Relaxed structures: Amm2 BaTiO3(100) on I-42d CdSnP2(100)

4 cells of BaTiO3(100) on 1 of CdSnP2(100), with [001] along [010]; the film is strained by +4.0% and +2.0% in the plane and −1.8% along its normal. The learned potential PET-MAD placed the film on the substrate, for up to three pairs of terminations. DFT then relaxed up to 6 Å on each side of the interface, with the rest of the substrate held and the rest of the film rigid, and the same atoms of each slab alone.

The interface (20 Ba, 16 Cd, 60 O, 32 P, 16 Sn and 20 Ti atoms), relaxed in r2SCAN+rVV10:
164
Lattice="5.9115 0 0 0 11.5636 0 0 0 56" pbc="T T F"
P 3.879 8.161 6.735
P 2.323 9.686 6.813
Sn 3.438 0.091 8.195
Sn 0.063 8.886 8.204
Cd 3.311 6.327 8.414
Cd 5.4 2.183 8.608
P 1.642 1.321 9.603
P 4.406 4.334 9.632
P 1.308 7.211 9.661
P 4.55 10.14 9.87
Sn 2.901 2.884 11.13
Cd 2.915 8.645 11.142
Cd 0.101 0.061 11.239
Sn 5.895 5.75 11.167
P 4.387 1.445 12.642
P 1.478 4.336 12.595
P 4.48 7.227 12.642
P 1.478 10.118 12.688
Sn 2.956 0 14.119
Cd 0 2.891 14.119
Cd 2.956 5.782 14.119
Sn 0 8.673 14.119
P 1.524 1.445 15.597
P 4.434 4.336 15.644
P 1.431 7.227 15.597
P 4.434 10.118 15.551
Cd 0 0 17.075
Sn 2.956 2.891 17.075
Sn 0 5.782 17.075
Cd 2.956 8.673 17.075
P 1.478 4.336 18.507
P 4.387 1.445 18.553
P 4.48 7.227 18.553
P 1.478 10.118 18.599
Sn 2.956 0 20.031
Cd 0 2.891 20.031
Cd 2.956 5.782 20.031
Sn 0 8.673 20.031
P 1.524 1.445 21.509
P 1.431 7.227 21.509
P 4.434 10.118 21.462
P 4.434 4.336 21.555
Cd 0 0 22.987
Sn 2.956 2.891 22.987
Sn 0 5.782 22.987
Cd 2.956 8.673 22.987
P 1.478 4.336 24.418
P 4.387 1.445 24.465
P 4.48 7.227 24.465
P 1.478 10.118 24.511
Cd 5.908 2.889 25.93
Cd 2.955 5.75 25.933
Sn 0.044 8.66 25.94
Sn 2.965 11.543 25.957
P 1.559 1.482 27.43
P 4.472 4.355 27.436
P 1.318 7.117 27.434
P 4.466 10.089 27.437
Cd 3.283 8.148 28.595
Cd 5.764 0.287 28.783
Sn 2.861 3.11 28.872
Sn 5.384 6.181 28.987
P 1.565 5.05 30.046
P 3.859 1.178 30.191
O 1.161 4.458 31.551
O 4.246 1.755 31.702
O 4.266 4.542 31.734
O 1.033 10.379 31.688
Ti 2.217 0.202 31.835
O 1.137 1.638 31.76
Ti 2.71 6.401 31.832
O 1.294 7.482 31.807
O 4.173 7.572 31.826
Ti 5.508 3.272 31.889
Ti 5.398 9.09 31.916
O 4.11 10.307 31.851
O 2.577 0.271 33.694
Ba 5.414 0.315 33.742
Ba 2.571 3.21 33.667
O 5.642 3.207 33.682
O 2.678 6.026 33.698
Ba 5.566 6.136 33.7
O 5.62 8.995 33.741
Ba 2.516 9.012 33.752
O 4.137 1.831 35.638
Ti 2.381 0.322 35.707
O 1.17 1.714 35.666
Ti 5.392 3.226 35.739
O 4.165 4.598 35.663
O 1.19 4.673 35.658
Ti 2.436 6.089 35.691
O 1.199 7.465 35.659
O 4.136 7.586 35.663
Ti 5.354 8.999 35.729
O 4.116 10.372 35.678
O 1.148 10.495 35.696
O 2.649 0.306 37.633
Ba 5.444 0.316 37.632
Ba 2.488 3.207 37.632
O 5.605 3.196 37.633
O 2.649 6.087 37.633
Ba 5.444 6.098 37.632
Ba 2.488 8.989 37.632
O 5.605 8.978 37.633
Ti 2.382 0.317 39.581
O 1.166 1.68 39.583
O 4.112 1.82 39.583
Ti 5.338 3.208 39.581
O 4.122 4.571 39.583
O 1.156 4.711 39.583
Ti 2.382 6.099 39.581
O 1.166 7.462 39.583
O 4.112 7.601 39.583
Ti 5.338 8.99 39.581
O 4.122 10.353 39.583
O 1.156 10.492 39.583
O 2.649 0.306 41.534
Ba 5.444 0.316 41.533
Ba 2.488 3.207 41.533
O 5.605 3.196 41.534
O 2.649 6.087 41.534
Ba 5.444 6.098 41.533
Ba 2.488 8.989 41.533
O 5.605 8.978 41.534
Ti 2.382 0.317 43.483
O 1.166 1.68 43.485
O 4.112 1.82 43.484
Ti 5.338 3.208 43.483
O 4.122 4.571 43.485
O 1.156 4.711 43.484
Ti 2.382 6.099 43.483
O 1.166 7.462 43.485
O 4.112 7.601 43.484
Ti 5.338 8.99 43.483
O 4.122 10.353 43.485
O 1.156 10.492 43.484
O 2.655 0.306 45.418
Ba 5.437 0.313 45.407
Ba 2.481 3.204 45.407
O 5.611 3.197 45.418
O 2.655 6.088 45.418
Ba 5.437 6.095 45.407
Ba 2.481 8.986 45.407
O 5.611 8.979 45.418
Ti 2.397 0.311 47.418
O 1.145 1.701 47.402
O 4.1 1.806 47.402
Ti 5.352 3.202 47.418
O 4.1 4.592 47.402
O 1.144 4.697 47.402
Ti 2.397 6.093 47.418
O 1.145 7.483 47.402
O 4.1 7.588 47.402
Ti 5.352 8.984 47.418
O 4.1 10.374 47.402
O 1.144 10.479 47.402
Ba 5.408 0.316 49.205
Ba 2.452 3.207 49.205
Ba 5.408 6.098 49.205
Ba 2.452 8.989 49.205
O 2.67 0.304 49.275
O 5.626 3.195 49.275
O 2.67 6.085 49.275
O 5.626 8.976 49.275

The strained slab of Amm2 BaTiO3(100) alone (20 Ba, 60 O and 20 Ti atoms), relaxed in r2SCAN+rVV10:
100
Lattice="5.9115 0 0 0 11.5636 0 0 0 30.72" pbc="T T F"
O 1.305 1.636 6.629
O 4.261 1.891 6.628
O 4.145 4.64 6.646
O 1.193 4.682 6.637
O 1.27 7.434 6.64
O 4.226 7.655 6.639
O 1.188 10.449 6.646
O 4.149 10.407 6.637
Ti 2.383 0.232 6.745
Ti 5.34 3.295 6.745
Ti 5.333 9.046 6.75
Ti 2.377 6.043 6.75
Ba 5.45 0.358 8.478
Ba 2.495 3.167 8.478
Ba 5.446 6.137 8.496
Ba 2.49 8.952 8.496
O 2.643 0.279 8.59
O 5.599 3.247 8.591
O 2.632 6.07 8.591
O 5.587 9.019 8.592
O 1.169 1.695 10.531
O 4.123 1.831 10.53
O 4.112 4.601 10.549
O 1.165 7.476 10.536
O 4.12 7.613 10.536
O 1.156 10.489 10.548
Ti 2.353 0.303 10.556
Ti 5.308 3.223 10.556
O 1.156 4.707 10.552
Ti 2.351 6.084 10.56
Ti 5.306 9.006 10.56
O 4.113 10.383 10.552
O 2.628 0.313 12.486
Ba 5.423 0.323 12.485
Ba 2.467 3.214 12.485
O 5.584 3.204 12.486
O 2.628 6.095 12.486
Ba 5.423 6.105 12.485
Ba 2.467 8.996 12.485
O 5.584 8.985 12.486
Ti 2.361 0.325 14.435
O 1.145 1.688 14.437
O 4.091 1.827 14.436
Ti 5.317 3.215 14.435
O 4.101 4.578 14.437
O 1.135 4.718 14.436
Ti 2.361 6.106 14.435
O 1.145 7.469 14.437
O 4.091 7.609 14.436
Ti 5.317 8.997 14.435
O 4.101 10.36 14.437
O 1.135 10.499 14.436
O 2.628 0.313 16.388
Ba 5.423 0.323 16.387
Ba 2.467 3.214 16.387
O 5.584 3.204 16.388
O 2.628 6.095 16.388
Ba 5.423 6.105 16.387
Ba 2.467 8.996 16.387
O 5.584 8.985 16.388
Ti 2.361 0.325 18.337
O 1.145 1.688 18.338
O 4.091 1.827 18.338
Ti 5.317 3.215 18.337
O 4.101 4.578 18.338
O 1.135 4.718 18.338
Ti 2.361 6.106 18.337
O 1.145 7.469 18.338
O 4.091 7.609 18.338
Ti 5.317 8.997 18.337
O 4.101 10.36 18.338
O 1.135 10.499 18.338
O 2.634 0.313 20.272
Ba 5.416 0.32 20.26
Ba 2.46 3.211 20.26
O 5.59 3.204 20.272
O 2.634 6.095 20.272
Ba 5.416 6.102 20.26
Ba 2.46 8.993 20.26
O 5.59 8.986 20.272
Ti 2.375 0.318 22.271
O 1.123 1.708 22.256
O 4.079 1.813 22.255
Ti 5.331 3.209 22.271
O 4.079 4.599 22.256
O 1.123 4.704 22.255
Ti 2.375 6.1 22.271
O 1.123 7.49 22.256
O 4.079 7.595 22.255
Ti 5.331 8.991 22.271
O 4.079 10.381 22.256
O 1.123 10.486 22.255
O 2.649 0.311 24.128
Ba 5.387 0.323 24.058
Ba 2.431 3.214 24.058
O 5.605 3.202 24.128
O 2.649 6.093 24.128
Ba 5.387 6.105 24.058
Ba 2.431 8.996 24.058
O 5.605 8.983 24.128

The interface (20 Ba, 16 Cd, 60 O, 32 P, 16 Sn and 20 Ti atoms), relaxed in r2SCAN+rVV10:
164
Lattice="5.9115 0 0 0 11.5636 0 0 0 56" pbc="T T F"
P 3.879 8.161 6.571
P 2.323 9.686 6.649
Sn 3.438 0.091 8.031
Sn 0.063 8.886 8.04
Cd 3.311 6.327 8.25
Cd 5.4 2.183 8.444
P 1.642 1.321 9.439
P 4.406 4.334 9.468
P 1.308 7.211 9.497
P 4.55 10.14 9.706
Sn 2.901 2.884 10.966
Sn 5.895 5.75 11.003
Cd 2.915 8.645 10.978
Cd 0.101 0.061 11.075
P 1.478 4.336 12.431
P 4.387 1.445 12.477
P 4.48 7.227 12.477
P 1.478 10.118 12.524
Sn 2.956 0 13.955
Cd 0 2.891 13.955
Cd 2.956 5.782 13.955
Sn 0 8.673 13.955
P 1.524 1.445 15.433
P 1.431 7.227 15.433
P 4.434 10.118 15.387
P 4.434 4.336 15.48
Cd 0 0 16.911
Sn 2.956 2.891 16.911
Sn 0 5.782 16.911
Cd 2.956 8.673 16.911
P 1.478 4.336 18.343
P 4.387 1.445 18.389
P 4.48 7.227 18.389
P 1.478 10.118 18.436
Sn 2.956 0 19.867
Cd 0 2.891 19.867
Cd 2.956 5.782 19.867
Sn 0 8.673 19.867
P 1.524 1.445 21.345
P 1.431 7.227 21.345
P 4.434 10.118 21.298
P 4.434 4.336 21.391
Cd 0 0 22.823
Sn 2.956 2.891 22.823
Sn 0 5.782 22.823
Cd 2.956 8.673 22.823
P 4.387 1.445 24.3
P 1.478 4.336 24.254
P 4.48 7.227 24.3
P 1.478 10.118 24.347
Sn 2.972 11.54 25.732
Cd 0.004 2.926 25.8
Cd 2.915 5.744 25.844
Sn 0.034 8.661 25.776
P 1.67 1.484 27.239
P 4.418 10.116 27.207
P 4.48 4.352 27.348
P 1.203 7.127 27.344
Cd 3.317 8.073 28.292
Cd 5.877 0.215 28.461
Sn 3.186 2.762 28.801
Sn 5.318 6.186 28.969
P 4.185 0.792 30.248
P 1.435 4.109 30.203
O 4.631 1.402 31.733
Ba 1.385 6.983 31.845
Ba 1.4 1.12 31.853
O 1.669 3.981 31.88
Ba 4.42 4.182 31.888
Ba 4.295 9.646 31.863
O 1.554 9.739 31.976
O 4.5 6.998 32.052
O 3.123 11.394 33.7
O 0.114 2.645 33.803
O 3.09 2.575 33.796
O 0.141 5.41 33.789
O 3.01 5.521 33.849
Ti 4.212 6.967 33.841
Ti 1.257 9.808 33.774
O 0.062 11.276 33.759
Ti 4.325 1.194 33.861
Ti 1.368 4.051 33.874
O 2.97 8.343 33.895
O 0.014 8.457 33.879
Ba 1.409 1.141 35.774
O 4.503 1.169 35.757
O 1.56 4.029 35.78
Ba 4.37 4.084 35.792
O 4.541 6.924 35.827
Ba 1.383 6.975 35.797
Ba 4.341 9.842 35.786
O 1.566 9.892 35.802
Ti 4.248 1.181 37.733
O 3.032 2.544 37.734
O 0.067 2.684 37.734
Ti 1.293 4.072 37.733
O 0.077 5.435 37.734
O 3.022 5.575 37.734
Ti 4.248 6.963 37.733
O 3.032 8.326 37.734
O 0.067 8.466 37.734
Ti 1.293 9.854 37.733
O 0.077 11.217 37.734
O 3.022 11.356 37.734
Ba 1.398 1.18 39.684
O 4.515 1.17 39.685
O 1.56 4.061 39.685
Ba 4.354 4.071 39.684
Ba 1.398 6.962 39.684
O 4.515 6.951 39.685
O 1.56 9.842 39.685
Ba 4.354 9.853 39.684
Ti 4.248 1.181 41.634
O 3.032 2.544 41.636
O 0.067 2.684 41.636
Ti 1.293 4.072 41.634
O 0.077 5.435 41.636
O 3.022 5.575 41.636
Ti 4.248 6.963 41.634
O 3.032 8.326 41.636
O 0.067 8.466 41.636
Ti 1.293 9.854 41.634
O 0.077 11.217 41.636
O 3.022 11.356 41.636
Ba 1.398 1.18 43.586
O 4.515 1.17 43.587
O 1.56 4.061 43.587
Ba 4.354 4.071 43.586
Ba 1.398 6.962 43.586
O 4.515 6.951 43.587
O 1.56 9.842 43.587
Ba 4.354 9.853 43.586
Ti 4.235 1.174 45.514
O 3.048 2.557 45.529
O 0.094 2.681 45.531
Ti 1.28 4.064 45.514
O 0.092 5.448 45.529
O 3.05 5.572 45.531
Ti 4.235 6.955 45.514
O 3.048 8.338 45.529
O 0.094 8.463 45.531
Ti 1.28 9.846 45.514
O 0.092 11.229 45.529
O 3.05 11.353 45.531
O 4.519 1.172 47.477
O 1.564 4.063 47.477
O 4.519 6.954 47.477
O 1.564 9.845 47.477
Ba 1.411 1.175 47.583
Ba 4.367 4.066 47.583
Ba 1.411 6.957 47.583
Ba 4.367 9.848 47.583
Ti 4.259 1.175 49.325
Ti 1.303 4.066 49.325
Ti 4.259 6.957 49.325
Ti 1.303 9.848 49.325
O 3.114 2.547 49.435
O 0.16 2.691 49.436
O 0.158 5.438 49.435
O 3.115 5.582 49.436
O 3.114 8.329 49.435
O 0.16 8.473 49.436
O 0.158 11.22 49.435
O 3.115 11.364 49.436

The strained slab of Amm2 BaTiO3(100) alone (20 Ba, 60 O and 20 Ti atoms), relaxed in r2SCAN+rVV10:
100
Lattice="5.9115 0 0 0 11.5636 0 0 0 30.72" pbc="T T F"
O 4.151 1.494 6.609
O 1.195 4.384 6.609
O 4.15 7.276 6.609
O 1.195 10.166 6.61
Ba 0.981 1.496 6.683
Ba 3.938 4.385 6.683
Ba 0.98 7.277 6.683
Ba 3.935 10.168 6.683
O 2.633 0.1 8.488
Ti 3.882 1.494 8.469
O 2.634 2.889 8.488
O 5.59 2.991 8.488
Ti 0.927 4.386 8.469
O 5.59 5.78 8.488
O 2.633 5.882 8.488
Ti 3.881 7.277 8.469
O 2.633 8.67 8.488
O 5.588 8.773 8.487
Ti 0.925 10.168 8.469
O 5.589 11.562 8.488
Ba 1.012 1.498 10.49
O 4.137 1.492 10.466
O 1.181 4.383 10.466
Ba 3.968 4.388 10.49
Ba 1.011 7.279 10.49
O 4.137 7.274 10.466
O 1.181 10.165 10.466
Ba 3.968 10.17 10.49
O 2.642 0.115 12.405
Ti 3.868 1.503 12.404
O 2.652 2.866 12.406
O 5.598 3.005 12.405
Ti 0.912 4.394 12.404
O 5.607 5.757 12.406
O 2.642 5.896 12.405
Ti 3.868 7.285 12.404
O 2.652 8.648 12.406
O 5.598 8.787 12.405
Ti 0.912 10.176 12.404
O 5.607 11.539 12.406
Ba 1.018 1.502 14.356
O 4.135 1.491 14.357
O 1.179 4.382 14.357
Ba 3.974 4.392 14.356
Ba 1.018 7.283 14.356
O 4.135 7.273 14.357
O 1.179 10.164 14.357
Ba 3.974 10.174 14.356
O 2.642 0.115 16.307
Ti 3.868 1.503 16.305
O 2.652 2.866 16.307
O 5.598 3.005 16.307
Ti 0.912 4.394 16.305
O 5.607 5.757 16.307
O 2.642 5.896 16.307
Ti 3.868 7.285 16.305
O 2.652 8.648 16.307
O 5.598 8.787 16.307
Ti 0.912 10.176 16.305
O 5.607 11.539 16.307
Ba 1.018 1.502 18.257
O 4.135 1.491 18.258
O 1.179 4.382 18.258
Ba 3.974 4.392 18.257
Ba 1.018 7.283 18.257
O 4.135 7.273 18.258
O 1.179 10.164 18.258
Ba 3.974 10.174 18.257
O 2.669 0.112 20.202
Ti 3.855 1.495 20.185
O 2.668 2.878 20.201
O 5.625 3.002 20.202
Ti 0.899 4.386 20.185
O 5.623 5.769 20.201
O 2.669 5.893 20.202
Ti 3.855 7.277 20.185
O 2.668 8.66 20.201
O 5.625 8.784 20.202
Ti 0.899 10.168 20.185
O 5.623 11.551 20.201
O 4.139 1.494 22.148
O 1.183 4.385 22.148
O 4.139 7.276 22.148
O 1.183 10.167 22.148
Ba 1.03 1.497 22.254
Ba 3.986 4.388 22.254
Ba 1.03 7.279 22.254
Ba 3.986 10.17 22.254
Ti 3.878 1.497 23.996
Ti 0.922 4.388 23.996
Ti 3.878 7.279 23.996
Ti 0.922 10.17 23.996
O 2.735 0.122 24.108
O 2.733 2.869 24.107
O 5.691 3.013 24.108
O 5.689 5.76 24.107
O 2.735 5.904 24.108
O 2.733 8.651 24.107
O 5.691 8.795 24.108
O 5.689 11.542 24.107
